Relaxed structures from a DFT study of GaMe3 adsorbed on amorphous SiO2 with 4.1 Si-CH3 per nm²

They can include metastable forms and reference structures, such as a clean host or a free molecule. Learned potentials proposed many of the starting structures, and made any amorphous part.

A slab (C9GaH33O54Si29), relaxed in r2SCAN+rVV10 with the first 34 atoms held:
126
Lattice="12.0481 0 0 -0.1842 12.0409 0 0 0 32" pbc="T T F"
H 6.495 8.504 5
H 1.397 2.37 5.221
H 5.891 4.253 5.189
H 11.44 11.547 5.236
O 0.269 11.591 5.618
O 0.771 2.226 5.933
O 8.161 3.645 6.092
H 10.633 4.226 6.212
Si 6.606 3.958 6.436
Si 6.571 8.685 6.449
Si 0.771 0.764 6.654
O 7.192 10.182 6.744
H 2.94 4.14 6.884
Si 9.444 3.98 7.027
O 5.941 2.668 7.147
O 7.549 7.546 7.092
O 5.076 8.57 7.086
O 2.237 0.405 7.21
O 6.488 5.182 7.481
O 9.145 0.083 7.704
O 11.695 0.874 7.784
O 9.067 5.368 7.81
O 3.884 10.753 7.875
O 9.703 2.679 7.951
Si 7.654 6.183 7.968
Si 7.948 10.878 8
Si 3.326 0.06 8.346
Si 10.2 1.178 8.301
Si 4.285 9.267 8.312
O 8.806 9.659 8.647
O 2.967 8.441 8.835
O 6.863 11.426 9.101
O 5.329 9.28 9.562
O 2.308 11.819 9.685
Si 2.995 4.306 8.335
O 2.99 5.9 8.478
O 4.469 1.164 8.659
Si 5.355 2.518 8.665
O 4.364 3.743 8.985
O 1.775 3.632 9.17
O 7.341 6.453 9.53
Si 2.849 7.03 9.594
O 6.513 2.623 9.812
O 10.335 1.087 9.902
Si 9.227 9.491 10.203
O 1.422 6.814 10.339
O 10.7 10.071 10.438
O 11.709 3.271 10.588
O 4.149 7.028 10.58
Si 1.28 3.343 10.688
O 9.056 7.978 10.714
Si 7.1 11.452 10.711
O 9.014 3.138 10.824
Si 10.439 2.333 10.937
Si 4.993 8.39 10.912
Si 7.567 2.406 11.027
Si 7.721 7.086 10.965
Si 2.038 0.325 11.133
O 7.914 0.837 11.066
O 8.198 10.352 11.091
O 1.978 1.958 11.211
O 0.362 11.846 11.388
O 6.434 7.955 11.508
O 1.662 4.596 11.681
O 5.88 11.21 11.749
Si 1.178 6.158 11.81
Si 11.454 10.612 11.761
O 3.993 9.248 11.851
O 8.083 5.998 12.08
O 0.305 9.34 12.196
O 2.842 11.685 12.233
O 10.732 1.77 12.41
O 7.04 2.722 12.534
O 11.734 6.202 12.457
O 1.965 7.212 12.79
Si 3.39 10.313 12.909
O 10.41 11.2 12.871
H 10.397 4.309 13.188
H 8.908 3.456 13.299
Si 1.163 8.55 13.32
Si 6.018 11.182 13.406
Si 10.31 0.659 13.514
Si 8.581 5.852 13.638
H 7.113 9.06 13.652
H 8.327 10.326 13.667
O 8.743 0.969 13.84
C 9.474 4.243 13.765
O 2.259 9.609 13.824
O 6.2 0.663 13.922
Si 7.335 1.81 13.893
Si 11.341 6.645 14.02
O 9.749 6.959 14.013
C 7.332 10.065 14.016
O 4.573 10.639 13.962
O 0.085 8.036 14.403
H 6.298 5.474 14.47
H 6.772 7.163 14.629
C 7.124 6.135 14.736
H 0.33 0.722 14.831
H 9.727 3.958 14.785
H -0.057 4.383 14.861
C 11.312 0.837 15.04
H 7.324 10.05 15.107
C -0.077 5.403 15.24
H 4.324 8.017 15.304
H 2.882 0.289 15.524
H 11.16 1.814 15.501
C 7.1 2.751 15.452
H 6.072 3.119 15.49
H 0.944 5.686 15.505
H 7.77 3.587 15.617
H 11.039 0.073 15.772
H 7.363 5.982 15.79
H 1.618 11.058 16.119
H 11.384 5.415 16.161
C 3.895 8.392 16.237
H 7.22 2.046 16.278
H 2.846 8.09 16.263
Ga 4.095 10.349 16.343
C 2.558 11.578 16.306
H 6.188 11.879 16.451
H 4.42 7.897 17.058
C 5.777 11.085 17.077
H 6.55 10.331 17.237
H 2.657 0.076 17.254
H 5.549 11.535 18.048

A slab (C9GaH33O54Si29), relaxed in r2SCAN+rVV10 with the first 34 atoms held:
126
Lattice="12.0481 0 0 -0.1842 12.0409 0 0 0 32" pbc="T T F"
H 6.495 8.504 5
H 1.397 2.37 5.221
H 5.891 4.253 5.189
H 11.44 11.547 5.236
O 0.269 11.591 5.618
O 0.771 2.226 5.933
O 8.161 3.645 6.092
H 10.633 4.226 6.212
Si 6.606 3.958 6.436
Si 6.571 8.685 6.449
Si 0.771 0.764 6.654
O 7.192 10.182 6.744
H 2.94 4.14 6.884
Si 9.444 3.98 7.027
O 5.941 2.668 7.147
O 7.549 7.546 7.092
O 5.076 8.57 7.086
O 2.237 0.405 7.21
O 6.488 5.182 7.481
O 9.145 0.083 7.704
O 11.695 0.874 7.784
O 9.067 5.368 7.81
O 3.884 10.753 7.875
O 9.703 2.679 7.951
Si 7.654 6.183 7.968
Si 7.948 10.878 8
Si 3.326 0.06 8.346
Si 10.2 1.178 8.301
Si 4.285 9.267 8.312
O 8.806 9.659 8.647
O 2.967 8.441 8.835
O 6.863 11.426 9.101
O 5.329 9.28 9.562
O 2.308 11.819 9.685
Si 2.995 4.306 8.335
O 2.991 5.9 8.478
O 4.469 1.164 8.659
Si 5.355 2.518 8.665
O 4.364 3.743 8.985
O 1.775 3.633 9.17
O 7.341 6.453 9.53
Si 2.849 7.03 9.594
O 6.513 2.624 9.811
O 10.335 1.088 9.902
Si 9.228 9.491 10.203
O 1.422 6.815 10.339
O 10.7 10.072 10.438
O 11.709 3.272 10.588
O 4.149 7.028 10.581
Si 1.28 3.343 10.688
O 9.056 7.979 10.714
Si 7.1 11.452 10.711
O 9.014 3.139 10.824
Si 10.439 2.333 10.937
Si 4.993 8.39 10.912
Si 7.567 2.407 11.027
Si 7.721 7.087 10.965
Si 2.038 0.326 11.133
O 7.914 0.837 11.066
O 8.198 10.353 11.092
O 1.978 1.958 11.211
O 0.363 11.846 11.388
O 6.434 7.955 11.508
O 1.662 4.597 11.681
O 5.88 11.211 11.749
Si 1.178 6.158 11.811
Si 11.454 10.612 11.761
O 3.994 9.249 11.852
O 8.084 5.998 12.079
O 0.305 9.341 12.196
O 2.842 11.686 12.233
O 10.732 1.771 12.41
O 7.04 2.723 12.534
O 11.734 6.202 12.458
O 1.965 7.212 12.79
Si 3.39 10.314 12.909
O 10.411 11.201 12.871
H 10.398 4.31 13.194
H 8.908 3.458 13.299
Si 1.163 8.551 13.32
Si 6.018 11.183 13.405
Si 10.31 0.66 13.514
Si 8.58 5.853 13.638
H 7.113 9.061 13.653
H 8.327 10.327 13.668
O 8.742 0.969 13.838
C 9.473 4.244 13.767
O 2.259 9.609 13.825
O 6.2 0.664 13.921
Si 7.335 1.811 13.892
Si 11.34 6.646 14.02
O 9.749 6.96 14.012
C 7.332 10.066 14.017
O 4.573 10.641 13.962
O 0.085 8.037 14.403
H 6.299 5.47 14.471
H 6.764 7.163 14.616
C 7.122 6.138 14.733
H 0.329 0.726 14.83
H 9.723 3.959 14.788
H -0.059 4.385 14.864
C 11.311 0.838 15.04
H 7.324 10.052 15.108
C -0.079 5.405 15.242
H 4.321 8.029 15.334
H 2.888 0.307 15.499
H 11.157 1.815 15.501
C 7.102 2.751 15.453
H 6.065 3.089 15.507
H 0.941 5.689 15.508
H 7.75 3.606 15.603
H 11.04 0.074 15.771
H 7.361 5.995 15.788
H 1.62 11.089 16.114
H 11.38 5.418 16.162
H 7.256 2.053 16.28
H 2.836 8.12 16.281
C 3.887 8.417 16.259
Ga 4.095 10.375 16.345
C 2.562 11.608 16.293
H 6.185 11.908 16.45
H 4.403 7.929 17.089
C 5.779 11.111 17.074
H 2.665 0.12 17.232
H 6.554 10.359 17.231
H 5.552 11.558 18.047

A slab (C9GaH33O54Si29), relaxed in r2SCAN+rVV10 with the first 34 atoms held:
126
Lattice="12.0481 0 0 -0.1842 12.0409 0 0 0 32" pbc="T T F"
H 6.495 8.504 5
H 1.397 2.37 5.221
H 5.891 4.253 5.189
H 11.44 11.547 5.236
O 0.269 11.591 5.618
O 0.771 2.226 5.933
O 8.161 3.645 6.092
H 10.633 4.226 6.212
Si 6.606 3.958 6.436
Si 6.571 8.685 6.449
Si 0.771 0.764 6.654
O 7.192 10.182 6.744
H 2.94 4.14 6.884
Si 9.444 3.98 7.027
O 5.941 2.668 7.147
O 7.549 7.546 7.092
O 5.076 8.57 7.086
O 2.237 0.405 7.21
O 6.488 5.182 7.481
O 9.145 0.083 7.704
O 11.695 0.874 7.784
O 9.067 5.368 7.81
O 3.884 10.753 7.875
O 9.703 2.679 7.951
Si 7.654 6.183 7.968
Si 7.948 10.878 8
Si 3.326 0.06 8.346
Si 10.2 1.178 8.301
Si 4.285 9.267 8.312
O 8.806 9.659 8.647
O 2.967 8.441 8.835
O 6.863 11.426 9.101
O 5.329 9.28 9.562
O 2.308 11.819 9.685
Si 2.995 4.306 8.335
O 2.991 5.9 8.478
O 4.469 1.164 8.659
Si 5.355 2.518 8.665
O 4.364 3.743 8.985
O 1.775 3.633 9.17
O 7.341 6.453 9.53
Si 2.849 7.03 9.594
O 6.513 2.623 9.812
O 10.335 1.087 9.902
Si 9.227 9.491 10.203
O 1.423 6.814 10.338
O 10.7 10.072 10.438
O 11.709 3.272 10.588
O 4.149 7.028 10.58
Si 1.28 3.343 10.688
O 9.056 7.978 10.714
Si 7.1 11.452 10.711
O 9.014 3.138 10.824
Si 10.439 2.333 10.937
Si 4.993 8.39 10.911
Si 7.567 2.406 11.027
Si 7.721 7.086 10.965
Si 2.038 0.326 11.133
O 7.914 0.837 11.066
O 8.198 10.352 11.091
O 1.978 1.958 11.211
O 0.363 11.846 11.389
O 6.434 7.954 11.508
O 1.662 4.596 11.681
O 5.88 11.211 11.749
Si 1.178 6.158 11.81
Si 11.454 10.612 11.76
O 3.994 9.249 11.852
O 8.084 5.998 12.079
O 0.305 9.34 12.195
O 2.842 11.686 12.233
O 10.733 1.771 12.41
O 7.04 2.722 12.534
O 11.734 6.202 12.457
O 1.965 7.212 12.79
Si 3.39 10.314 12.908
O 10.411 11.2 12.87
H 10.398 4.309 13.193
H 8.908 3.457 13.299
Si 1.163 8.55 13.319
Si 6.018 11.182 13.405
Si 10.311 0.659 13.513
Si 8.581 5.853 13.638
H 7.113 9.06 13.654
H 8.328 10.326 13.666
O 8.743 0.969 13.838
C 9.473 4.243 13.767
O 2.259 9.61 13.823
O 6.201 0.663 13.922
Si 7.336 1.81 13.893
Si 11.341 6.646 14.02
O 9.749 6.959 14.012
C 7.333 10.066 14.016
O 4.573 10.64 13.962
O 0.085 8.037 14.403
H 6.301 5.467 14.474
H 6.763 7.16 14.616
C 7.123 6.136 14.734
H 0.33 0.721 14.83
H 9.723 3.958 14.787
H -0.061 4.384 14.864
C 11.313 0.836 15.039
H 7.326 10.053 15.107
C -0.077 5.405 15.241
H 4.32 8.018 15.303
H 2.887 0.294 15.519
H 11.161 1.813 15.5
C 7.103 2.749 15.454
H 6.066 3.088 15.508
H 0.946 5.686 15.502
H 7.751 3.604 15.605
H 11.04 0.072 15.771
H 7.363 5.995 15.789
H 1.62 11.066 16.114
H 11.387 5.421 16.163
C 3.893 8.396 16.236
H 7.256 2.05 16.28
H 2.844 8.096 16.265
Ga 4.097 10.353 16.34
C 2.561 11.584 16.302
H 6.18 11.894 16.456
H 4.419 7.901 17.056
C 5.778 11.089 17.074
H 2.661 0.082 17.249
H 6.556 10.339 17.224
H 5.551 11.527 18.051

A slab (C9GaH33O54Si29), relaxed in r2SCAN+rVV10 with the first 34 atoms held:
126
Lattice="12.0481 0 0 -0.1842 12.0409 0 0 0 32" pbc="T T F"
H 6.495 8.504 5
H 1.397 2.37 5.221
H 5.891 4.253 5.189
H 11.44 11.547 5.236
O 0.269 11.591 5.618
O 0.771 2.226 5.933
O 8.161 3.645 6.092
H 10.633 4.226 6.212
Si 6.606 3.958 6.436
Si 6.571 8.685 6.449
Si 0.771 0.764 6.654
O 7.192 10.182 6.744
H 2.94 4.14 6.884
Si 9.444 3.98 7.027
O 5.941 2.668 7.147
O 7.549 7.546 7.092
O 5.076 8.57 7.086
O 2.237 0.405 7.21
O 6.488 5.182 7.481
O 9.145 0.083 7.704
O 11.695 0.874 7.784
O 9.067 5.368 7.81
O 3.884 10.753 7.875
O 9.703 2.679 7.951
Si 7.654 6.183 7.968
Si 7.948 10.878 8
Si 3.326 0.06 8.346
Si 10.2 1.178 8.301
Si 4.285 9.267 8.312
O 8.806 9.659 8.647
O 2.967 8.441 8.835
O 6.863 11.426 9.101
O 5.329 9.28 9.562
O 2.308 11.819 9.685
Si 2.998 4.306 8.334
O 2.997 5.901 8.479
O 4.47 1.163 8.659
Si 5.357 2.518 8.666
O 4.365 3.742 8.985
O 1.777 3.634 9.168
O 7.338 6.452 9.528
Si 2.849 7.03 9.594
O 6.515 2.624 9.81
O 10.335 1.086 9.901
Si 9.223 9.491 10.205
O 1.42 6.812 10.333
O 10.695 10.07 10.443
O 11.71 3.272 10.582
O 4.145 7.033 10.586
Si 1.28 3.343 10.685
O 9.055 7.977 10.712
Si 7.099 11.456 10.712
O 9.017 3.14 10.82
Si 10.441 2.333 10.935
Si 4.995 8.391 10.914
Si 7.57 2.408 11.025
Si 7.722 7.083 10.962
Si 2.032 0.326 11.13
O 7.919 0.839 11.062
O 8.191 10.349 11.095
O 1.978 1.958 11.209
O 0.352 11.855 11.376
O 6.436 7.95 11.507
O 1.659 4.596 11.68
Si 1.173 6.157 11.805
Si 11.453 10.617 11.759
O 5.877 11.228 11.752
O 4.01 9.254 11.864
O 8.087 5.991 12.07
O 0.318 9.354 12.192
O 2.823 11.677 12.235
O 10.738 1.774 12.408
O 11.728 6.205 12.448
O 7.045 2.727 12.531
O 1.961 7.209 12.785
Si 3.388 10.315 12.915
O 10.414 11.203 12.874
H 10.402 4.317 13.176
H 8.918 3.456 13.285
Si 1.163 8.55 13.315
Si 6.011 11.2 13.41
Si 10.315 0.664 13.513
Si 8.579 5.848 13.63
H 7.121 9.078 13.564
H 8.316 10.349 13.748
O 8.748 0.973 13.834
C 9.481 4.243 13.755
O 2.272 9.588 13.831
O 6.209 0.678 13.929
Si 7.345 1.822 13.895
Si 11.336 6.648 14.012
O 9.744 6.959 14.007
C 7.305 10.054 14.015
O 4.559 10.678 13.969
O 0.078 8.04 14.393
H 6.3 5.454 14.463
H 6.745 7.153 14.565
C 7.114 6.136 14.713
H 0.329 0.734 14.836
H 9.736 3.954 14.772
H -0.052 4.389 14.85
C 11.311 0.843 15.042
H 7.232 9.952 15.099
C -0.077 5.407 15.232
H 4.007 8.092 15.422
H 2.541 0.051 15.527
H 11.152 1.819 15.505
C 7.132 2.769 15.452
H 6.088 3.081 15.535
H 0.943 5.694 15.498
H 7.76 3.642 15.575
H 11.043 0.077 15.773
H 7.347 6.024 15.774
H 11.384 5.414 16.153
H 1.556 10.673 16.218
H 7.328 2.08 16.277
C 4.385 8.536 16.346
C 2.389 11.364 16.343
Ga 4.153 10.49 16.354
H 5.429 8.242 16.465
H 6.601 11.435 16.631
H 5.559 0.653 16.851
C 5.607 11.644 17.028
H 3.821 8.091 17.172
H 2.245 11.923 17.271
H 5.659 11.497 18.112

A slab (C9GaH33O54Si29), relaxed in r2SCAN+rVV10 with the first 34 atoms held:
126
Lattice="12.0481 0 0 -0.1842 12.0409 0 0 0 32" pbc="T T F"
H 6.495 8.504 5
H 1.397 2.37 5.221
H 5.891 4.253 5.189
H 11.44 11.547 5.236
O 0.269 11.591 5.618
O 0.771 2.226 5.933
O 8.161 3.645 6.092
H 10.633 4.226 6.212
Si 6.606 3.958 6.436
Si 6.571 8.685 6.449
Si 0.771 0.764 6.654
O 7.192 10.182 6.744
H 2.94 4.14 6.884
Si 9.444 3.98 7.027
O 5.941 2.668 7.147
O 7.549 7.546 7.092
O 5.076 8.57 7.086
O 2.237 0.405 7.21
O 6.488 5.182 7.481
O 9.145 0.083 7.704
O 11.695 0.874 7.784
O 9.067 5.368 7.81
O 3.884 10.753 7.875
O 9.703 2.679 7.951
Si 7.654 6.183 7.968
Si 7.948 10.878 8
Si 3.326 0.06 8.346
Si 10.2 1.178 8.301
Si 4.285 9.267 8.312
O 8.806 9.659 8.647
O 2.967 8.441 8.835
O 6.863 11.426 9.101
O 5.329 9.28 9.562
O 2.308 11.819 9.685
Si 2.946 4.284 8.349
O 2.985 5.879 8.505
Si 5.343 2.517 8.647
O 4.479 1.149 8.659
O 4.306 3.698 9.001
O 1.696 3.626 9.178
O 7.342 6.463 9.527
Si 2.863 7.031 9.602
O 6.569 2.654 9.691
O 10.266 1.059 9.905
Si 9.239 9.508 10.208
O 1.447 6.805 10.36
O 10.764 9.945 10.441
O 4.156 7.052 10.594
Si 1.243 3.295 10.709
O 9.017 8.014 10.748
Si 7.125 11.52 10.707
O 11.681 3.124 10.764
O 8.996 3.14 10.916
Si 5.005 8.412 10.929
Si 10.352 2.221 11.037
Si 7.492 2.504 11.016
Si 7.71 7.083 10.972
Si 2.024 0.3 11.122
O 8.3 10.489 11.079
O 7.804 0.933 11.153
O 1.999 1.93 11.206
O 0.329 11.839 11.29
O 6.44 7.964 11.524
O 1.659 4.551 11.683
Si 11.609 10.48 11.701
O 5.894 11.22 11.716
Si 1.2 6.116 11.81
O 4.045 9.261 11.917
O 0.621 9.3 12.029
O 8.073 5.967 12.058
O 2.772 11.643 12.248
O 6.701 3.031 12.317
O 11.736 6.181 12.401
O 10.457 1.539 12.486
H 3.782 2.263 12.695
O 2.017 7.107 12.837
Si 3.435 10.338 12.963
O 10.711 10.956 12.972
H 10.215 4.099 13.31
Si 1.276 8.507 13.287
Si 6.042 11.348 13.365
Si 10.899 0.447 13.621
H 1.139 1.451 13.608
C 4.205 2.671 13.612
H 8.663 3.332 13.608
H 3.963 3.736 13.637
Si 8.518 5.815 13.633
H 7.105 9.22 13.646
Si 6.023 2.428 13.694
H 8.343 10.458 13.687
O 6.449 0.847 13.778
C 9.296 4.159 13.896
Si 11.332 6.653 13.944
O 2.361 9.538 13.898
O 4.592 10.873 13.941
O 9.736 6.892 13.969
C 7.334 10.221 14.017
C 0.531 0.871 14.303
O 0.06 8.076 14.264
H 6.197 5.672 14.418
H 3.708 2.188 14.457
H 8.636 0.579 14.624
H 6.831 7.318 14.574
H 0.91 12.016 14.574
C 7.072 6.26 14.692
H 9.555 4.038 14.95
H 11.872 4.405 14.874
C 9.66 0.565 14.996
O 6.655 3.13 14.997
H 7.311 10.193 15.108
H 0.421 1.471 15.21
C -0.064 5.442 15.185
H 1 5.638 15.336
H 9.856 1.509 15.515
H 7.275 6.077 15.749
H 9.582 11.792 15.715
H 11.488 5.565 16.15
H 5.519 0.52 16.531
Ga 7.239 2.407 16.549
H 6.956 11.948 16.863
C 6.44 0.716 17.08
H 8.506 4.559 17.08
H 9.49 3.142 17.471
C 8.481 3.559 17.509
H 6.235 0.698 18.151
H 8.2 3.629 18.561

A slab (C9GaH33O54Si29), relaxed in r2SCAN+rVV10 with the first 34 atoms held:
126
Lattice="12.0481 0 0 -0.1842 12.0409 0 0 0 32" pbc="T T F"
H 6.495 8.504 5
H 1.397 2.37 5.221
H 5.891 4.253 5.189
H 11.44 11.547 5.236
O 0.269 11.591 5.618
O 0.771 2.226 5.933
O 8.161 3.645 6.092
H 10.633 4.226 6.212
Si 6.606 3.958 6.436
Si 6.571 8.685 6.449
Si 0.771 0.764 6.654
O 7.192 10.182 6.744
H 2.94 4.14 6.884
Si 9.444 3.98 7.027
O 5.941 2.668 7.147
O 7.549 7.546 7.092
O 5.076 8.57 7.086
O 2.237 0.405 7.21
O 6.488 5.182 7.481
O 9.145 0.083 7.704
O 11.695 0.874 7.784
O 9.067 5.368 7.81
O 3.884 10.753 7.875
O 9.703 2.679 7.951
Si 7.654 6.183 7.968
Si 7.948 10.878 8
Si 3.326 0.06 8.346
Si 10.2 1.178 8.301
Si 4.285 9.267 8.312
O 8.806 9.659 8.647
O 2.967 8.441 8.835
O 6.863 11.426 9.101
O 5.329 9.28 9.562
O 2.308 11.819 9.685
Si 2.946 4.284 8.349
O 2.985 5.879 8.506
Si 5.342 2.517 8.646
O 4.479 1.148 8.659
O 4.305 3.697 9.002
O 1.695 3.626 9.178
O 7.34 6.463 9.527
Si 2.862 7.031 9.602
O 6.569 2.653 9.691
O 10.265 1.06 9.905
Si 9.236 9.508 10.209
O 1.445 6.805 10.359
O 10.76 9.945 10.445
O 4.154 7.052 10.595
Si 1.241 3.295 10.708
O 9.013 8.014 10.748
Si 7.123 11.521 10.707
O 11.679 3.126 10.763
O 8.994 3.141 10.916
Si 5.003 8.413 10.93
Si 10.351 2.223 11.037
Si 7.491 2.505 11.016
Si 7.707 7.082 10.972
Si 2.02 0.3 11.12
O 8.297 10.488 11.08
O 7.803 0.933 11.154
O 1.996 1.93 11.205
O 0.324 11.84 11.283
O 6.438 7.964 11.524
O 1.658 4.551 11.682
Si 11.607 10.482 11.703
O 5.89 11.223 11.714
Si 1.198 6.116 11.809
O 4.042 9.263 11.916
O 0.62 9.303 12.03
O 8.07 5.966 12.058
O 2.763 11.643 12.249
O 6.699 3.034 12.315
O 11.734 6.181 12.399
O 10.456 1.542 12.487
H 3.779 2.269 12.679
O 2.014 7.107 12.835
Si 3.43 10.339 12.963
O 10.715 10.961 12.976
H 10.208 4.096 13.319
Si 1.274 8.507 13.287
Si 6.038 11.35 13.363
Si 10.893 0.451 13.625
H 1.175 1.363 13.596
C 4.198 2.673 13.599
H 8.654 3.333 13.614
H 3.955 3.738 13.627
Si 8.514 5.816 13.634
H 7.099 9.223 13.649
Si 6.016 2.431 13.69
H 8.338 10.46 13.685
O 6.442 0.85 13.774
C 9.287 4.159 13.903
Si 11.33 6.652 13.942
O 2.359 9.537 13.9
O 4.588 10.876 13.939
O 9.733 6.892 13.967
C 7.329 10.225 14.017
C 0.515 0.886 14.32
O 0.057 8.075 14.262
H 3.697 2.187 14.441
H 6.199 5.662 14.437
H 8.625 0.584 14.618
H 6.815 7.318 14.555
H 1.028 0.003 14.712
C 7.069 6.266 14.693
H 11.859 4.405 14.878
C 9.647 0.564 14.995
O 6.641 3.132 14.996
H 9.543 4.04 14.957
H 7.306 10.201 15.108
H 0.394 1.587 15.15
C -0.066 5.442 15.183
H 1.001 5.63 15.323
H 9.842 1.503 15.523
H 9.562 11.784 15.709
H 7.282 6.108 15.752
H 11.495 5.575 16.152
H 5.52 0.493 16.485
Ga 7.215 2.404 16.549
H 6.945 11.95 16.917
C 6.409 0.714 17.075
H 8.48 4.553 17.088
H 9.461 3.136 17.488
C 8.452 3.553 17.517
H 6.149 0.72 18.135
H 8.164 3.625 18.568

The free adsorbate (C3GaH9), relaxed in r2SCAN+rVV10:
13
C3GaH9
Ga -0.006 -0.005 -0.002
C -1.499 1.202 -0.401
H -2.396 0.678 -0.729
H -1.211 1.915 -1.177
H -1.749 1.791 0.485
C -0.217 -1.944 -0.189
H 0.544 -2.505 0.354
H -0.13 -2.211 -1.247
H -1.204 -2.275 0.139
C 1.71 0.737 0.588
H 2.55 0.203 0.14
H 1.81 1.8 0.369
H 1.799 0.612 1.671
